Relaxed surfaces of GeO2 (P3221)

Miller indices refer to the conventional cell with roughly a = 5.1 Å, c = 5.7 Å. A slab's termination, or an adsorbate's site, needn't be the most stable one. Unless it was free, the lattice is the bulk crystal's, which may come from another functional.

A (0001) slab (9 Ge and 18 O atoms), relaxed in r2SCAN with the first 13 atoms held:
27
Lattice="4.9881 0 0 -2.4941 4.3198 0 0 0 30.0546" pbc="T T F"
Ge -1.125 1.948 11.244
O 3.244 0.402 11.754
O -1.274 3.01 12.625
Ge 2.25 0 13.135
O 1.22 1.31 13.646
O 0.75 3.918 14.517
Ge 1.369 2.371 15.027
O 3.018 2.608 15.537
O 0.524 1.712 16.409
Ge -1.125 1.948 16.919
O 3.244 0.402 17.429
O -1.274 3.01 18.301
Ge 2.25 0 18.811
O -0.62 2.772 7.781
O 1.849 1.489 7.875
O 4.457 0.011 7.992
Ge 2.761 2.861 8.424
Ge 0.252 1.465 8.532
O 2.81 2.822 10.161
O 0.308 1.595 10.301
O 1.228 1.065 19.753
O 1.039 3.845 19.893
Ge 1.143 0.951 21.522
Ge 1.097 3.822 21.631
O -2.219 3.865 22.063
O 0.365 2.346 22.18
O 2.711 0.849 22.273
